Relaxed crystal structures

Fe2VF6 (C2/m), relaxed in r2SCAN+U:
{"group": "C2/m", "cell": {"a": 5.342, "b": 8.976, "c": 4.543, "beta": 90.07}, "sites": [["Fe", "4g", 0, 0.3324, 0], ["V", "2c", 0, 0, 0.5], ["F", "4i", 0.3308, 0, 0.7561], ["F", "8j", 0.1658, 0.1681, 0.2454]]}

MnVF6 (P-1), relaxed in r2SCAN+U:
{"group": "P-1", "cell": {"a": 5.159, "b": 5.161, "c": 5.42, "alpha": 62.13, "beta": 62.43, "gamma": 60.79}, "sites": [["Mn", "1a", 0, 0, 0], ["V", "1h", 0.5, 0.5, 0.5], ["F", "2i", 0.1513, 0.3766, 0.7371], ["F", "2i", 0.2668, 0.8488, 0.2686], ["F", "2i", 0.3813, 0.7331, 0.731]]}
